Relaxed structures: amorphous Co69B16Fe15

A learned potential made each cell by melting and quenching, and DFT then relaxed it at 0 K.

A cell of the glass, with its volume free (B16Co68Fe15), relaxed in r2SCAN:
99
Lattice="10.0328 0 0 0 10.0328 0 0 0 10.0328" pbc="T T T"
Co 5.515 6.925 0.017
Co 5.019 1.115 0.315
Co 2.937 1.935 0.303
Co 1.413 3.981 0.36
Co 6.383 9.163 0.441
B 7.037 1.049 0.727
Co 9.405 5.813 0.735
Fe 0.289 8.383 0.739
Co 1.652 6.253 0.841
Fe 4.058 8.707 0.943
Fe 8.956 2.043 1.099
Co 3.769 3.929 1.148
B 6.982 6.01 1.089
Co 8.111 7.781 1.173
Co 7.696 4.169 1.419
Co 0.627 0.454 1.658
Co 3.758 6.511 1.768
B 4.277 2.086 2.069
Co 6.28 2.416 2.094
Co 1.615 2.495 2.174
Co 8.136 0.153 2.277
Co 3.082 0.474 2.278
Co 5.515 5.141 2.34
Co 1.998 8.468 2.252
Fe 5.985 7.649 2.36
Co 5.678 0.025 2.483
Fe 9.892 4.29 2.506
Co 2.173 4.831 2.708
Co 0.325 6.677 2.831
Fe 8.058 6.164 2.961
B 2.351 6.755 3.253
Co 9.832 8.864 3.326
Co 9.07 2.283 3.439
Co 3.919 3.503 3.597
Fe 3.925 8.303 3.612
Co 7.037 4.04 3.767
Co 7.609 8.582 3.904
Co 1.038 0.727 4.037
B 2.729 1.766 3.966
Co 4.624 1.248 4.073
Co 1.268 3.15 4.345
B 8.96 0.337 4.445
Fe 7.082 1.278 4.391
Co 5.885 6.613 4.422
Co 3.659 5.931 4.494
B 5.269 4.708 4.568
Co 1.25 5.692 4.818
Co 1.764 8.052 4.796
Fe 5.644 9.259 4.897
Co 9.137 4.569 4.973
B 7.74 6.076 5.011
Co 9.34 7.218 5.018
Co 2.992 0.026 5.296
B 7.796 3.124 5.335
B 2.701 4.349 5.289
Co 5.526 2.859 5.396
Co 9.395 1.961 5.767
Co 3.192 2.451 5.912
Co 0.147 9.517 5.869
Co 6.785 4.783 6.114
Co 6.987 7.643 6.125
Co 4.323 7.739 6.23
Co 7.751 9.967 6.32
Co 1.084 3.788 6.513
B 0.164 5.501 6.495
Co 5.058 0.795 6.571
Co 4.395 4.558 6.585
Fe 2.554 5.967 6.93
Co 0.668 7.384 6.94
B 8.878 8.272 6.941
Fe 1.345 1.299 7.041
Fe 7.018 2.256 6.99
B 5.927 9.061 7.033
Co 8.475 6.214 7.098
Co 2.493 8.93 7.235
Co 8.724 3.857 7.398
Fe 5.604 6.275 7.762
B 6.537 4.167 8.024
Fe 8.974 1.44 8.139
Co 3.377 1.009 8.183
Co 4.931 2.826 8.226
B 3.746 7.243 8.225
B 0.511 3.117 8.263
Co 2.597 3.375 8.332
Co 0.268 9.428 8.297
Co 6.551 0.52 8.53
Co 0.67 5.349 8.521
Fe 7.24 8.186 8.507
Co 4.629 8.966 8.575
Co 9.364 7.375 8.957
Co 1.911 7.532 9.02
Co 3.444 5.486 9.235
Co 7.638 5.553 9.168
Co 7.09 2.686 9.515
Co 0.772 1.639 9.567
Co 9.255 3.729 9.682
Co 2.24 9.714 9.807
Co 8.625 9.93 9.914
Co 5.663 4.502 9.983

A cell of the glass, with its volume free (B16Co70Fe15), relaxed in r2SCAN:
101
Lattice="10.0912 0 0 0 10.0912 0 0 0 10.0912" pbc="T T T"
Co 9.911 7.528 0.067
Co 6.444 2.353 0.197
Co 0.36 2.867 0.292
Co 2.135 4.412 0.27
B 3.848 8.725 0.276
B 0.408 0.776 0.364
Fe 2.397 6.778 0.488
Co 4.08 2.977 0.6
Co 8.269 3.491 0.58
Co 5.117 6.86 0.574
Co 1.763 9.203 0.659
Fe 7.058 0.242 0.816
Co 7.848 5.771 0.954
B 3.926 5.235 1.166
Co 0.193 5.462 1.213
B 2.243 2.582 1.293
Co 7.416 8.025 1.29
Co 5.939 4.434 1.585
Fe 9.459 9.397 1.698
Co 3.334 0.598 1.822
Fe 5.223 9.147 1.819
Co 8.829 1.608 1.942
B 9.095 6.983 2.035
B 7.103 2.803 2.178
Co 1.066 1.223 2.254
Co 3.216 8.021 2.27
Co 5.434 1.74 2.393
Co 0.899 7.622 2.44
Fe 0.916 3.653 2.574
Co 2.436 5.513 2.627
B 4.187 4.443 2.672
Co 8.592 4.094 2.78
Co 3.133 2.817 3.113
Fe 4.945 6.44 3.098
B 6.44 7.982 3.099
Co 7.343 6.071 3.324
Fe 7.027 10.01 3.327
Co 8.539 8.121 3.595
Co 1.849 9.521 3.561
B 9.755 2.208 3.658
Co 9.936 5.965 3.712
Fe 5.798 3.738 3.892
Co 7.612 2.105 4.007
Co 3.983 0.795 4.117
Co 4.605 8.645 4.105
Co 9.392 0.272 4.166
B 1.713 5.112 4.491
Co 2.444 7.124 4.464
B 5.734 1.627 4.699
Co 1.531 1.65 4.704
Co 0.17 3.845 4.706
Co 3.705 4.915 4.658
Co 0.404 8.154 4.969
Co 8.085 4.402 5.071
Fe 6.566 7.954 5.161
Co 6.103 5.602 5.35
Co 3.996 2.734 5.473
Co 7.011 0.282 5.714
Co 8.503 6.707 5.696
B 8.638 8.903 5.656
Co 2.955 9.441 5.662
Fe 9.16 2.115 5.851
Co 4.271 7.012 5.903
Co 0.708 6.013 6.045
Co 6.541 2.884 6.184
Fe 1.882 3.582 6.194
Co 0.608 10.066 6.231
Co 4.791 0.981 6.643
Co 4.87 4.512 6.93
Co 5.074 8.884 6.936
Co 2.381 1.277 6.983
Co 9.721 4.149 7.039
Co 2.84 5.571 7.013
Co 1.935 7.91 6.982
Co 7.453 4.994 7.239
Co 7.309 8.46 7.324
Fe 8.719 0.307 7.359
Co 9.714 7.982 7.503
B 9.214 6.077 7.555
Co 5.776 6.608 7.794
Fe 0.407 2.106 8.032
Co 7.902 2.785 8.096
Co 6.551 0.644 8.33
Co 2.944 3.329 8.295
B 3.794 1.465 8.431
Co 5.301 2.739 8.351
Co 3.228 9.574 8.488
Co 1.134 6.065 8.575
Fe 3.667 7.298 8.57
B 1.024 4.004 8.699
Co 0.703 9.863 8.654
Co 7.788 6.851 8.978
B 1.533 8.047 8.989
Co 9.227 4.863 9.202
Co 4.23 5.071 9.245
Fe 6.528 4.682 9.313
Co 5.792 8.668 9.313
Co 8.35 9.086 9.356
Co 8.762 1.259 9.614
Co 2.26 1.381 9.774
Co 4.745 0.676 10.033

A cell of the glass, with its volume free (B16Co68Fe15), relaxed in r2SCAN:
99
Lattice="10.0273 0 0 0 10.0273 0 0 0 10.0273" pbc="T T T"
Co 8.439 4.328 0.07
Co 5.973 4.655 0.135
Co 6.431 9.775 0.295
Co 0.257 7.939 0.435
Co 0.183 0.286 0.466
Co 4.265 0.433 0.721
Co 0.296 2.872 0.711
Co 5.889 7.113 0.802
B 7.029 3.164 0.876
Co 2.429 6.634 0.854
Co 2.237 1.61 1.051
B 9.175 6.292 1.276
Fe 8.014 8.111 1.599
Fe 2.125 9.081 1.56
Fe 4.169 2.782 1.67
Fe 4.233 5.267 1.701
Co 6.241 1.604 1.846
Co 7.384 5.416 1.959
Fe 8.272 0.429 2.106
Co 8.458 2.795 2.232
Co 9.783 4.66 2.288
Co 4.15 7.696 2.304
Fe 2.017 4.038 2.488
Co 0.894 6.825 2.494
Co 0.486 1.309 2.566
Co 5.928 9.405 2.588
Co 9.994 8.99 2.772
Co 6.24 3.661 2.947
Co 3.72 0.117 2.977
Co 6.384 7.235 3.108
Co 8.724 6.729 3.4
B 4.833 5.978 3.603
Co 2.856 5.984 3.842
Co 2.385 8.216 3.796
Co 2.668 2.172 3.867
Co 5.038 1.726 3.989
Co 4.258 3.996 3.993
Co 7.458 1.573 4.103
Co 0.239 2.89 4.165
Co 1.605 0.195 4.294
Co 8.297 4.122 4.253
Co 7.753 8.999 4.252
Co 0.618 5.487 4.384
B 5.424 9.729 4.561
Co 6.457 5.491 4.655
Co 4.767 7.689 4.831
Fe 0.234 8.002 4.929
Co 9.51 0.385 5.012
B 7.045 7.357 5.164
Co 2.233 4.084 5.265
Co 8.641 6.185 5.606
Co 3.641 9.93 5.607
Co 6.109 3.42 5.714
Fe 4.367 5.437 5.857
B 7.802 0.218 6.041
Co 5.966 1.087 6.012
Co 2.634 7.462 5.974
Fe 1.153 1.813 6.108
Co 8.441 2.328 6.141
Co 3.853 2.371 6.222
Co 10.002 4.173 6.202
B 7.749 4.481 6.312
Co 6.216 8.84 6.291
Co 0.622 6.635 6.844
Co 1.278 9.413 6.827
Co 6.566 6.308 6.963
Fe 8.547 8.3 6.985
B 2.771 0.839 7.368
B 3.15 8.979 7.399
Co 2.724 5.539 7.452
Co 4.442 7.444 7.539
Co 9.34 0.646 7.553
B 5.462 2.194 7.575
Co 2.147 3.355 7.55
Co 4.972 4.136 7.908
Fe 8.854 5.474 7.862
Co 7.297 3.212 8.044
B 0.875 4.879 7.952
Co 4.738 0.104 8.063
Fe 7.087 0.64 8.068
Fe 9.705 3.17 8.361
B 6.962 5.085 8.526
B 9.77 7.372 8.587
Co 2.019 7.538 8.604
Co 6.427 8.302 8.566
B 0.372 9.082 8.613
Co 1.147 1.497 8.718
Co 3.542 2.103 8.93
B 5.818 6.379 8.867
Co 3.941 5.858 9.346
Fe 2.438 9.772 9.273
Co 8.501 9.16 9.388
Co 5.745 2.127 9.616
Co 8.014 6.738 9.63
B 4.252 3.84 9.838
Co 0.43 5.649 9.79
Co 4.164 8.268 9.842
Co 8.251 1.693 9.934
Fe 2.183 4.059 9.886

A cell of the glass, with its volume free (B16Co70Fe15), relaxed in r2SCAN:
101
Lattice="10.0989 0 0 0 10.0989 0 0 0 10.0989" pbc="T T T"
Co 2.209 4.341 0.203
Fe 5.26 9.709 0.182
B 0.839 10.077 0.316
Co 9.126 0.861 0.371
Co 0.136 5.731 0.475
Co 4.114 5.692 0.468
Co 7.628 9.014 0.516
Co 6.062 7.095 0.625
Co 0.1 3.251 1.142
Co 6.313 4.821 1.239
Co 5.36 2.264 1.302
B 6.949 0.675 1.392
Co 8.269 6.687 1.36
Co 3.905 8.066 1.376
Co 9.717 8.885 1.527
Co 3.35 0.55 1.59
Co 7.808 2.644 1.59
Co 2.184 6.452 1.745
Co 1.799 8.857 1.826
Co 2.756 2.749 1.909
B 4.528 3.936 2.124
Fe 0.865 1.069 2.152
B 1.151 4.662 2.153
B 3.033 4.742 2.217
B 5.409 0.399 2.311
Co 5.938 8.443 2.494
Fe 8.735 4.617 2.647
Co 8.548 0.587 2.79
Co 4.576 6.095 2.845
B 6.637 1.666 2.936
B 9.44 2.408 2.928
Fe 0.139 6.829 2.856
Co 8.147 8.443 3.04
Co 6.25 3.785 3.341
Co 6.973 6.315 3.335
Co 4.031 9.516 3.48
Fe 4.514 1.913 3.581
Co 1.056 3.098 3.662
Co 2.652 7.705 3.687
Co 2.028 5.457 3.851
Fe 0.415 9.132 3.899
Co 2.265 0.865 4.096
Co 6.434 0.083 4.182
Co 3.811 4.078 4.238
B 10.01 1.255 4.346
Co 8.004 2.27 4.456
Co 10.073 5.085 4.563
Co 5.112 7.841 4.714
B 7.086 8.175 4.731
Co 8.838 7.143 4.788
Fe 5.556 5.494 5.063
Co 7.855 4.758 5.177
Co 8.552 9.76 5.192
Co 3.351 6.307 5.542
Co 4.622 0.51 5.629
Co 5.893 3.041 5.615
Fe 1.072 7.096 5.629
Co 3.043 8.899 5.672
Co 3.513 2.491 5.835
Co 1.311 2.161 5.868
Co 0.902 9.827 6.033
Co 1.989 4.52 6.095
B 9.302 5.989 6.338
Co 6.43 9.066 6.408
Co 9.345 1.426 6.518
B 7.91 3.127 6.502
Co 9.88 3.794 6.481
Co 7.041 1.23 6.615
Fe 7.19 6.817 6.59
B 6.568 4.727 6.786
Co 4.809 7.102 7.025
Co 9.428 8.234 6.979
Fe 4.485 4.387 7.07
Co 2.541 0.834 7.505
Co 1.946 8.253 7.631
Co 4.898 1.78 7.661
Co 8.33 4.936 7.731
Fe 4.303 9.423 7.724
B 0.77 2.182 7.853
Co 0.414 6.223 7.948
B 6.151 0.152 8.14
Co 2.625 3.166 8.082
Co 6.616 3.268 8.117
Co 2.817 5.667 8.12
Co 8.196 9.785 8.296
Co 0.412 0.191 8.361
Co 6.366 8.203 8.581
Fe 8.85 2.407 8.652
Co 6.067 5.632 8.703
Co 0.462 4.077 8.81
Fe 8.203 6.895 9.097
Co 4.185 7.507 9.162
Fe 0.034 8.285 9.442
Co 4.612 3.717 9.508
Co 6.839 1.306 9.58
Co 3.767 1.52 9.626
Fe 2.619 9.455 9.609
Co 1.421 1.859 9.844
Co 1.967 7.061 9.755
Co 8.277 4.476 10.019
B 6.615 3.267 10.08
